Relaxed structures: amorphous Bi67Si28Ti5 oxide

A learned potential made each cell by melting and quenching, and DFT then relaxed it at 0 K.

A cell of the glass, with its volume free (Bi26O65Si11Ti2), relaxed in r2SCAN+rVV10:
104
Lattice="11.9015 0 0 0 11.9015 0 0 0 11.9015" pbc="T T T"
O 9.933 0.539 0.17
O 9.557 3.279 0.223
O 7.765 7.758 0.233
O 0.436 11.428 0.343
Bi 5.014 0.442 0.462
Si 1.994 11.11 0.71
O 2.183 9.501 0.848
Bi 11.787 6.774 0.886
Bi 11.411 2.365 1.008
O 5.8 6.235 1.146
O 7.093 1.577 1.159
O 0.346 4.711 1.18
O 3.896 2.044 1.368
Bi 10.417 10.749 1.364
Bi 8.188 6.074 1.502
Bi 3.361 7.835 1.683
Bi 5.253 4.223 1.809
O 2.489 11.871 2.093
O 8.005 11.176 2.176
O 3.452 5.127 2.349
O 1.524 2.454 2.351
O 10.02 7.015 2.379
Si 7.425 0.767 2.533
Si 2.848 1.517 2.531
O 10.968 0.641 2.62
O 1.335 7.008 2.627
O 10.628 3.104 3.003
Bi 1.519 4.546 3.003
O 5.912 0.682 3.127
O 5.325 9.532 3.316
O 8.522 1.533 3.459
O 7.423 7.05 3.523
Si 10.143 1.615 3.604
O 6.332 4.598 3.714
O 2.832 9.053 3.741
Bi 7.387 9.661 3.76
O 3.436 1.72 4.018
O 11.814 9.001 4.174
Si 7.065 5.785 4.52
Bi 9.785 7.3 4.484
Si 4.19 9.558 4.501
Bi 1.434 7.624 4.676
O 11.534 6.105 4.8
O 8.623 5.392 5.021
Bi 5.157 0.847 5.088
O 7.112 11.331 5.12
O 10.579 1.64 5.151
Bi 10.792 3.942 5.246
O 4.064 11.002 5.205
O 9.895 10.277 5.288
O 1.03 3.643 5.496
Si 11.453 9.904 5.508
O 4.468 8.417 5.638
O 6.263 6.144 5.902
O 0.571 11.055 5.87
O 7.581 8.856 6.164
Bi 2.752 4.152 6.624
Bi 0.519 1.121 6.744
O 11.669 8.68 6.663
Bi 8.415 10.825 6.767
Bi 5.89 7.942 7.076
O 10.933 3.129 7.442
O 2.719 2.31 7.492
O 8.332 2.317 7.526
Bi 7.58 4.339 7.478
O 10.406 0.598 7.811
Si 9.834 2.112 8.124
O 6.257 10.71 8.102
O 1.69 5.01 8.234
Bi 11.456 5.416 8.186
Si 11.519 8.857 8.297
O 3.875 0.151 8.452
O 5.752 3.905 8.52
O 10.04 9.531 8.535
O 4.088 9.352 8.69
Si 4.746 10.798 8.848
O 9.013 5.126 8.918
O 0.887 0.782 8.985
O 0.648 9.9 8.983
O 11.668 7.426 9.06
Bi 2.744 1.526 9.545
O 3.526 6.739 9.557
Si 7.006 10.501 9.642
O 9.847 2.448 9.711
O 7.239 8.913 9.76
Bi 11.09 11.322 9.86
O 8.251 11.435 9.896
O 11.452 4.689 10.146
Ti 5.792 3.566 10.305
Bi 2.728 8.619 10.269
O 5.552 10.929 10.34
Bi 9.211 8.039 10.383
Bi 2.517 5.197 10.534
Ti 9.665 4.427 10.627
O 5.37 1.835 10.755
O 7.423 4.059 10.845
Bi 5.888 7.043 11.047
Bi 8.284 1.587 11.156
O 4.566 4.624 11.167
O 10.333 9.513 11.387
O 2.961 11.723 11.409
O 4.478 8.483 11.645
O 9.73 5.977 11.653
O 2.094 6.843 11.9

A cell of the glass, with its volume free (Bi26O65Si11Ti2), relaxed in r2SCAN+rVV10:
104
Lattice="11.734 0 0 0 11.734 0 0 0 11.734" pbc="T T T"
O 10.291 9.382 0.323
Bi 6.966 1.94 0.413
O 2.026 1.461 0.709
O 2.802 9.621 0.768
O 4.203 4.876 0.939
O 5.036 7.704 0.916
O 7.607 11.297 0.949
Si 3.575 1.678 1.043
Si 10.121 1.686 1.233
O 4.527 0.437 1.289
O 9.113 7.001 1.33
O 8.687 2.361 1.513
O 1.31 4.693 1.493
O 11.27 2.746 1.711
Bi 10.761 5.363 1.662
Bi 2.398 6.592 1.707
O 10.323 0.187 1.83
Bi 4.646 10.044 1.809
O 6.203 3.385 1.863
Bi 7.1 6.385 1.92
Si 4.732 3.965 2.223
Bi 9.296 9.99 2.224
O 3.67 2.727 2.326
O 0.322 6.98 2.377
O 7.095 8.25 2.934
O 11.325 9.677 3.07
Bi 1.19 11.403 3.368
O 4.822 4.867 3.528
O 3.143 10.354 3.502
O 8.104 5.295 3.596
Bi 0.793 3.136 3.757
O 10.668 4.662 3.867
O 2.561 7.549 4.234
Bi 0.138 8.02 4.276
O 11.256 1.429 4.352
O 6.204 1.107 4.507
Si 9.418 5.512 4.517
O 2.173 1.366 4.563
O 9.852 7.094 4.556
Ti 6.934 8.735 4.646
Bi 6.546 3.259 4.67
O 8.301 10.021 4.678
O 5.783 10.175 4.684
O 1.024 10.313 5.22
O 5.268 7.689 5.255
Bi 3.543 9.083 5.346
Ti 7.279 11.49 5.31
Bi 3.359 5.591 5.425
Bi 4.001 0.798 5.497
O 8.887 0.797 5.508
O 1.296 4.312 5.554
Si 10.401 1.292 5.726
O 4.529 2.891 5.663
O 9.062 5.156 6.079
O 7.666 7.711 6.18
O 5.425 5.159 6.426
O 10.504 2.658 6.591
O 11.23 0.235 6.744
Si 0.298 10.52 6.679
O 7.093 2.898 6.756
O 10.936 9.364 6.902
O 3.282 7.17 7.019
O 6.886 11.114 6.995
Bi 9.681 7.44 7.103
Bi 1.387 3.051 7.29
Bi 5.918 7.048 7.254
O 3.368 1.337 7.604
Bi 5.119 3.4 7.716
Bi 8.837 3.819 7.708
O 2.986 4.482 7.687
O 1.592 10.569 7.652
Bi 8.697 10.595 8.249
O 7.068 5.166 8.553
O 0.595 6.417 8.667
O 8.568 8.527 8.706
O 9.833 5.742 8.786
O 0.006 3.831 8.922
Bi 2.675 6.357 8.966
Bi 2.631 11.626 9.092
Bi 10.7 1.366 9.209
Si 11.305 5.352 9.383
O 1.05 1.262 9.54
O 10.618 11.04 9.67
O 3.551 8.663 9.98
O 7.685 11.269 10.007
Si 6.925 4.908 10.165
O 5.234 4.815 10.283
O 1.252 9.686 10.365
O 2.644 4.381 10.547
O 7.522 3.469 10.577
Bi 5.586 8.076 10.71
O 11.258 5.335 11.007
O 7.401 6.18 11.043
Bi 9.346 7.652 10.967
Si 2.403 8.833 11.128
Si 4.074 4.152 11.204
O 10.469 1.592 11.344
O 5.567 10.22 11.258
Si 7.194 10.501 11.343
O 7.671 8.916 11.45
O 4.295 2.548 11.498
O 1.902 7.312 11.491
Bi 11.665 10.899 11.536
Bi 0.887 3.24 11.567

A cell of the glass, with its volume free (Bi26O63Si10Ti2), relaxed in r2SCAN+rVV10:
101
Lattice="11.7135 0 0 0 11.7135 0 0 0 11.7135" pbc="T T T"
O 3.23 5.199 0.069
O 6.716 8.849 0.204
O 4.487 10.079 0.502
Bi 2.442 10.674 0.831
O 9.243 11.238 0.81
Bi 10.577 1.085 0.956
O 4.415 7.248 1.096
O 7.717 4.519 1.16
Si 4.938 1.172 1.406
Si 3.274 6.14 1.435
O 4.99 2.782 1.693
Bi 11.675 7.813 1.688
O 9.233 8.444 1.729
O 3.434 0.689 1.787
O 1.815 6.633 1.876
Bi 5.421 8.862 2.016
O 8.513 1.925 2.131
O 0.5 11.445 2.132
O 6.185 0.478 2.205
O 6.867 6.963 2.226
Bi 9.7 4.194 2.271
Bi 2.872 3.164 2.423
O 10.398 6.302 2.567
O 2.859 9.469 2.598
O 3.817 5.182 2.657
Ti 8.577 7.166 2.835
Si 7.412 1.188 3.077
Bi 6.272 4.675 3.079
Si 0.604 0.336 3.622
O 0.827 1.972 3.615
O 8.366 5.226 3.633
O 1.194 4.474 3.726
O 6.789 2.435 3.947
O 7.994 0.017 4.04
O 0.636 8.811 4.041
Si 2.047 9.61 4.017
Bi 9.663 10.337 3.953
O 3.511 2.51 4.258
O 1.845 11.233 4.308
O 10.458 3.579 4.369
O 8.457 8.104 4.401
O 10.995 0.2 4.545
Si 0.347 3.325 4.483
Bi 1.664 6.427 4.672
O 5.774 7.392 5.099
O 2.988 9.052 5.235
O 5.66 4.433 5.408
Bi 5.187 2.272 5.562
Bi 6.945 9.113 5.579
Bi 9.661 5.63 5.927
O 0.728 3.142 6.029
O 0.006 6.242 5.969
O 9.209 10.065 6.02
Bi 9.295 2.107 6.226
Bi 2.063 1.273 6.415
O 2.818 5.745 6.402
O 3.97 11.609 6.543
Bi 5.191 6.102 6.621
Ti 3.131 10.078 6.818
O 7.284 2.21 6.902
O 3.398 2.884 7.107
O 9.752 3.921 7.206
Bi 11.058 8.882 7.23
O 1.453 10.613 7.268
O 7.346 5.949 7.495
O 9.578 7.237 7.599
O 7.272 8.614 7.641
Bi 1.948 4.281 7.722
Bi 8.376 11.129 8.124
O 9.698 1.225 8.226
Si 8.036 7.249 8.206
O 3.884 9.114 8.158
O 1.118 1.679 8.33
Bi 6.447 3.507 8.412
O 10.09 10.066 8.728
O 0.537 8.186 8.943
O 5.384 1.72 9.104
O 3.585 4.957 9.179
Bi 3.106 7.46 9.29
Bi 1.012 11.603 9.428
Bi 10.378 2.843 9.511
O 8.113 3.338 9.653
O 8.025 7.265 9.815
O 3.193 0.224 10.037
O 5.112 7.643 10.053
O 7.676 10.743 10.111
Si 4.27 1.424 10.234
Bi 5.567 9.886 10.313
O 11.386 1.137 10.646
Si 3.999 4.334 10.623
Si 0.51 8.384 10.56
O 3.47 2.788 10.709
O 5.627 4.395 10.735
O 2.141 8.553 10.92
O 11.548 9.721 11.216
Bi 6.577 6.636 11.349
O 11.554 7.117 11.339
Bi 9.179 9.515 11.316
O 5.202 0.933 11.521
O 9.607 2.793 11.58
Bi 7.441 2.762 11.684

A cell of the glass, with its volume free (Bi26O65Si11Ti2), relaxed in r2SCAN+rVV10:
104
Lattice="11.9178 0 0 0 11.9178 0 0 0 11.9178" pbc="T T T"
O 7.29 1.702 0.079
Bi 2.38 3.021 0.076
Bi 5.844 3.316 0.093
O 3.846 4.613 0.231
Bi 9.512 3.639 0.301
O 4.172 1.889 0.366
O 6.533 6.481 0.495
O 1.992 7.731 0.693
O 10.811 1.554 0.81
O 9.152 5.944 0.778
O 0.132 10.739 0.845
Si 1.513 11.571 1.123
O 2.847 10.703 1.44
O 6.921 10.768 1.383
O 8.765 8.587 1.733
O 4.229 7.121 1.831
Bi 10.589 7.104 1.896
Bi 8.957 10.68 1.879
O 11.521 5.051 1.979
Bi 6.535 8.136 1.994
O 1.426 0.875 2.193
Bi 4.757 11.775 2.249
O 2.272 4.741 2.315
Bi 11.696 2.016 2.77
Bi 2.632 8.304 2.754
Si 0.889 5.349 2.924
Bi 4.292 5.222 2.989
O 0.954 6.948 3.196
O 4.824 9.896 3.354
O 6.691 6.724 3.635
O 3.727 0.834 3.84
O 9.916 6.644 3.781
O 6.478 0.061 4.04
O 10.871 0.58 4.033
O 3.661 6.761 4.313
O 0.67 4.532 4.353
O 7.275 9.097 4.42
O 1.57 2.124 4.599
Ti 5.947 10.404 4.749
O 1.487 11.307 4.703
Si 2.438 0.708 4.777
O 3.287 4.143 4.916
Si 7.094 7.56 4.986
Si 1.779 3.668 5.18
Bi 8.314 0.853 5.377
Si 9.839 6.423 5.373
Ti 11.589 11.494 5.547
O 5.872 4.662 5.578
Bi 5.027 2.734 5.747
O 9.776 4.885 5.834
O 8.405 7.097 5.814
O 9.769 11.165 5.857
O 5.922 7.627 6.132
O 4.781 10.632 6.105
O 11.024 7.23 6.178
Bi 4.43 6.098 6.252
O 2.963 0.687 6.353
Bi 10.92 3.191 6.413
O 0.031 9.754 6.53
O 7.451 11.159 6.524
O 1.342 3.704 6.726
O 0.063 0.742 6.758
O 6.632 1.803 6.885
Bi 2.542 10.362 6.925
O 9.259 1.915 7.164
Si 11.251 8.445 7.25
O 4.072 3.258 7.609
O 3.084 7.824 7.805
O 9.801 8.844 7.911
Bi 5.809 11.746 7.883
Bi 9.171 10.924 8.014
Bi 1.969 1.675 8.231
Bi 1.704 6.073 8.322
O 10.995 3.993 8.376
O 0.334 7.884 8.434
O 4.192 10.069 8.542
Bi 7.89 2.73 8.647
Bi 7.413 7.861 8.639
O 7.393 9.951 8.937
O 1.768 11.267 8.854
O 3.856 5.46 9.032
Si 3.967 8.525 8.988
O 3.944 0.957 9.098
Si 4.117 3.853 9.134
O 7.625 0.71 9.2
O 5.341 7.854 9.472
Si 11.046 3.229 9.799
O 0.232 2.043 9.884
O 2.739 3.29 9.866
O 5.504 3.433 9.891
O 9.614 2.454 10.179
O 2.937 8.762 10.275
O 1.607 6.352 10.413
Bi 3.326 11.359 10.377
O 8.243 7.323 10.522
Bi 0.904 8.295 10.86
O 11.15 4.29 11.035
O 7.876 4.628 11.004
Bi 11.208 0.256 11.113
Bi 7.086 11.695 11.194
Bi 3.784 6.657 11.549
O 1.674 0.447 11.565
Si 7.922 6.169 11.604
O 9.119 11.173 11.68

A cell of the glass, with its volume free (Bi26O65Si11Ti2), relaxed in r2SCAN+rVV10:
104
Lattice="11.8432 0 0 0 11.8432 0 0 0 11.8432" pbc="T T T"
O 4.544 5.96 0.115
O 3.635 11.168 0.135
O 4.552 8.57 0.702
Bi 1.755 0.027 0.8
Si 5.1 3.254 1.098
O 8.47 5.65 1.064
O 8.143 9.237 1.091
Bi 6.726 0.292 1.214
Si 4.181 10.048 1.19
O 6.526 4.039 1.337
Bi 9.899 7.356 1.265
O 5.322 1.756 1.659
Bi 1.346 8.199 1.719
O 3.939 4.004 1.938
O 11.419 9.32 2.037
Si 7.335 5.236 2.143
O 5.448 10.674 2.059
O 11.654 6.415 2.173
O 2.874 9.849 2.186
O 2.46 1.311 2.409
O 6.316 6.516 2.363
Bi 4.109 6.341 2.579
Bi 7.508 8.896 3.054
O 8.214 1.313 3.163
O 9.147 7.618 3.215
O 7.978 4.725 3.523
Bi 11.75 4.824 3.517
O 1.029 11.344 3.482
O 2.003 5.097 3.794
O 8.757 10.569 3.783
Si 1.867 0.823 3.853
Bi 3.335 3.452 4.015
O 1.355 8.516 4.139
O 4.79 5.042 4.18
Bi 11.316 10.068 4.189
Si 8.776 0.283 4.294
O 4.469 7.806 4.291
O 1.095 2.112 4.494
Bi 7.302 2.976 4.524
Bi 3.412 9.647 4.528
O 10.372 0.497 4.611
O 3.178 0.515 4.837
O 11.45 5.944 5.255
O 7.885 0.508 5.643
Bi 5.816 6.374 5.682
O 9.007 3.286 5.791
O 5.066 10.953 5.903
O 5.216 1.777 6.015
Bi 1.098 7.45 5.977
Si 4.22 0.481 6.12
Bi 11.467 1.609 6.123
O 0.665 11.607 6.158
O 6.189 4.14 6.374
O 11.354 8.748 6.452
O 3.528 3.61 6.553
O 2.533 9.316 6.561
Bi 7.099 10.414 6.656
Bi 9.688 5.098 6.922
O 7.978 6.332 6.916
Si 5.036 3.151 6.95
O 4.112 6.399 7.007
O 6.042 8.358 7.254
O 3.438 0.537 7.529
Bi 7.959 2.141 7.829
Bi 2.406 4.988 7.837
O 8.984 9.348 7.793
O 9.84 1.062 7.903
Bi 1.706 10.918 7.868
Ti 10.686 9.028 8.152
Bi 4.116 8.068 8.404
O 6.673 11.561 8.407
O 5.326 2.838 8.501
O 11.223 10.842 8.477
O 0.436 1.424 8.675
O 8.932 3.905 8.655
O 10.463 7.046 8.681
Bi 7.692 7.548 8.691
O 0.873 8.739 8.893
Si 10.935 0.527 9
O 0.254 4.949 9.004
O 2.693 3.435 9.4
O 3.339 6.066 9.458
Si 11.227 6.076 9.797
O 5.711 8.108 9.802
Si 7.217 0.031 9.926
O 7.901 1.511 9.91
Bi 4.098 1.587 9.899
O 7.176 5.818 10.142
Bi 0.793 3.055 10.447
Si 0.433 8.618 10.445
O 8.196 10.692 10.448
O 10.679 9.147 10.452
O 10.68 0.531 10.598
Bi 8.393 4.264 10.773
O 10.203 5.383 10.832
O 0.321 7.02 10.777
Ti 3.48 4.89 10.936
O 5.963 0.196 10.979
O 2.164 1.527 11.172
O 4.683 3.268 11.34
O 1.286 9.342 11.589
O 1.931 4.624 11.67
Bi 6.188 7.354 11.711
Bi 9.847 10.665 11.731

A cell of the glass, with its volume free (Bi26O65Si11Ti2), relaxed in r2SCAN+rVV10:
104
Lattice="11.7849 0 0 0 11.7849 0 0 0 11.7849" pbc="T T T"
O 3.853 3.023 0.005
O 10.369 5.33 0.286
O 8.988 8.145 0.344
O 0.794 3.352 0.434
Bi 4.258 7.566 0.472
O 0.346 7.292 0.591
O 6.482 8.129 0.631
O 6.987 3.841 0.684
Bi 1.014 1.318 0.768
O 5.273 5.692 0.974
O 9.511 1.825 1.188
O 5.382 1.314 1.279
O 7.167 11.132 1.365
Si 4.175 2.395 1.474
Bi 0.308 5.078 1.714
O 2.814 1.577 1.912
Si 6.054 0.151 2.202
O 7.903 6.03 2.223
Ti 6.497 4.837 2.251
O 2.755 6.478 2.396
O 2.811 9.163 2.374
O 4.693 3.518 2.521
Bi 8.084 8.089 2.482
O 11.723 1.446 2.648
Si 10.242 2.192 2.597
O 10.497 3.819 2.632
O 10.146 7.414 2.735
O 4.877 10.97 2.782
Si 2.336 7.872 3.155
O 7.494 3.767 3.444
O 6.701 0.687 3.615
O 0.773 7.931 3.573
Bi 2.882 11.184 3.571
Bi 3.619 4.986 3.835
O 5.653 5.873 3.753
O 1.305 4.46 3.925
O 9.548 1.811 4.015
Si 11.017 7.911 4.012
Bi 9.212 5.144 4.116
O 3.104 7.691 4.616
O 10.343 9.236 4.669
O 3.001 1.25 4.854
O 8.09 7.203 4.942
Bi 7.681 2.206 4.989
Bi 0.979 2.521 5.032
Bi 6.406 10.679 5.029
O 10.887 6.73 5.167
O 3.989 10.188 5.185
Bi 11.118 11.304 5.364
Si 3.862 8.641 5.704
O 1.185 10.343 5.693
O 8.317 0.007 5.779
Bi 6.285 6.176 5.894
O 11.326 4.114 5.985
O 8.459 4.204 5.978
Bi 0.969 5.709 6.003
O 5.387 8.15 5.951
O 3.954 5.503 6.306
O 5.723 0.206 6.508
O 2.175 3.62 6.511
O 4.778 2.98 6.599
Bi 9.331 8.043 6.635
O 0.311 1.05 6.845
Bi 3.813 1.029 6.905
O 7.767 9.602 6.93
Si 3.675 4.079 7.063
O 3.069 8.616 7.119
Si 8.544 11.027 7.203
O 10.173 10.771 7.287
O 0.035 8.201 7.511
Bi 9.915 4.277 7.686
O 9.429 2.172 7.782
O 8.19 6.535 7.814
Bi 1.497 9.87 7.817
O 0.736 5.773 8.283
Bi 7.073 2.01 8.518
O 7.935 11.693 8.546
O 5.789 5.958 8.623
Bi 11.124 1.172 8.685
O 3.483 4.255 8.67
Si 0.356 7.275 8.837
O 3.617 10.911 8.838
Bi 3.581 6.805 8.877
Bi 5.625 9.78 8.901
Si 7.348 5.863 9.021
O 4.936 1.707 9.107
O 11.501 3.211 9.091
O 7.82 4.301 9.245
O 1.664 8.013 9.474
O 10.839 7.202 9.805
O 1.813 1.639 10.035
Bi 1.586 3.782 9.99
O 4.667 8.286 10.111
O 7.569 9.187 10.129
Bi 3.869 0.536 10.446
O 7.596 6.549 10.501
O 5.858 11.16 10.526
O 7.685 1.744 10.553
Bi 5.21 4.469 10.934
O 3.528 5.951 10.883
Bi 7.885 11.348 11.12
Si 7.587 8.009 11.227
Bi 8.822 3.383 11.551
Ti 10.606 7.066 11.649
